Relaxed surfaces of GaN (P63mc)

Miller indices refer to the conventional cell with roughly a = 3.2 Å, c = 5.2 Å. A slab's termination, or an adsorbate's site, needn't be the most stable one. Unless it was free, the lattice is the bulk crystal's, which may come from another functional.

A (10-10) slab (12 Ga and 12 N atoms), relaxed in r2SCAN+D3(BJ):
24
Lattice="3.1739 0 0 0 5.1684 0 0 0 28.5994" pbc="T T F"
N 1.587 1.937 6.983
Ga 1.587 0.147 7.232
Ga 0 2.554 7.785
N 0 4.498 7.867
N 0 1.943 9.714
Ga 0 0.008 9.761
Ga 1.587 2.563 10.617
N 1.587 4.517 10.635
N 1.587 1.938 12.467
Ga 1.587 5.161 12.476
Ga 0 2.572 13.379
N 0 4.52 13.383
N 0 1.936 15.216
Ga 0 5.157 15.22
Ga 1.587 2.577 16.123
N 1.587 4.522 16.132
N 1.587 1.933 17.964
Ga 1.587 5.147 17.982
Ga 0 2.593 18.838
N 0 4.528 18.885
N 0 1.913 20.732
Ga 0 5.138 20.815
Ga 1.587 2.731 21.368
N 1.587 4.521 21.616

A (11-20) slab (14 Ga and 14 N atoms), relaxed in r2SCAN+D3(BJ):
28
Lattice="5.1684 0 0 0 5.4973 0 0 0 23.4616" pbc="T T F"
N 1.915 0.93 6.952
N 4.499 4.567 6.952
Ga 0.107 0.736 7.164
Ga 2.691 4.761 7.164
Ga 2.567 1.848 8.502
N 4.511 1.833 8.542
Ga 5.151 3.65 8.502
N 1.927 3.664 8.542
N 1.938 0.927 10.137
N 4.522 4.57 10.137
Ga 5.158 0.91 10.155
Ga 2.573 4.587 10.155
Ga 2.568 1.831 11.731
N 4.516 1.832 11.731
N 1.932 3.665 11.731
Ga 5.152 3.666 11.731
N 1.938 0.927 13.324
Ga 5.158 0.91 13.307
Ga 2.573 4.587 13.307
N 4.522 4.57 13.324
N 4.511 1.833 14.92
N 1.927 3.664 14.92
Ga 2.567 1.848 14.959
Ga 5.151 3.65 14.959
Ga 0.107 0.736 16.297
Ga 2.691 4.761 16.297
N 1.915 0.93 16.51
N 4.499 4.567 16.51

A (21-30) slab (20 Ga and 20 N atoms), relaxed in r2SCAN+D3(BJ):
40
Lattice="5.1684 0 0 0 8.3972 0 0 0 23.6363" pbc="T T F"
N 1.917 6.577 6.934
Ga 0.116 6.429 7.185
N 4.495 4.765 7.325
Ga 2.687 4.996 7.499
N 1.926 1.208 8.005
Ga 0.128 1.111 8.248
Ga 2.552 7.843 8.225
N 4.499 7.794 8.296
Ga 5.153 4.165 9.017
N 1.927 4.179 9.056
Ga 2.564 2.374 9.339
N 4.504 2.384 9.395
N 1.939 7.193 10.056
Ga 5.161 7.166 10.1
Ga 2.567 5.405 10.449
N 4.519 5.377 10.442
N 1.934 1.805 11.121
Ga 5.16 1.804 11.154
Ga 2.561 8.395 11.442
N 4.515 8.394 11.452
N 1.93 4.802 12.184
Ga 5.145 4.8 12.194
Ga 2.576 2.995 12.482
N 4.518 2.994 12.515
N 1.934 7.819 13.195
Ga 5.151 7.791 13.187
Ga 2.577 6.029 13.536
N 4.523 6.002 13.581
N 1.92 2.414 14.241
Ga 5.148 2.425 14.297
Ga 2.569 0.634 14.619
N 4.511 0.62 14.58
N 1.915 5.402 15.34
Ga 2.712 3.688 15.388
Ga 5.136 5.352 15.411
N 4.511 3.59 15.631
Ga 0.102 8.2 16.137
N 1.911 0.033 16.311
Ga 2.7 6.767 16.451
N 4.501 6.619 16.702

A (10-10) slab (16 Ga and 16 N atoms), relaxed in r2SCAN+D3(BJ) with the first 8 atoms held:
32
Lattice="3.1739 0 0 0 5.1684 0 0 0 34.0967" pbc="T T F"
Ga 0 0 15.216
N 0 1.947 15.216
Ga 1.587 2.584 16.132
N 1.587 4.532 16.132
Ga 1.587 0 17.965
N 1.587 1.947 17.965
Ga 0 2.584 18.881
N 0 4.532 18.881
N 1.587 1.947 6.982
Ga 1.587 0.157 7.231
Ga 0 2.563 7.784
N 0 4.507 7.867
N 0 1.953 9.713
Ga 0 0.018 9.76
Ga 1.587 2.572 10.616
N 1.587 4.527 10.634
Ga 1.587 0.004 12.474
N 1.587 1.949 12.467
Ga 0 2.583 13.38
N 0 4.532 13.382
N 0 1.947 20.715
Ga 0 5.167 20.716
Ga 1.587 2.588 21.623
N 1.587 4.533 21.63
N 1.587 1.942 23.462
Ga 1.587 5.156 23.48
Ga 0 2.602 24.336
N 0 4.537 24.383
N 0 1.923 26.23
Ga 0 5.148 26.313
Ga 1.587 2.741 26.865
N 1.587 4.531 27.115
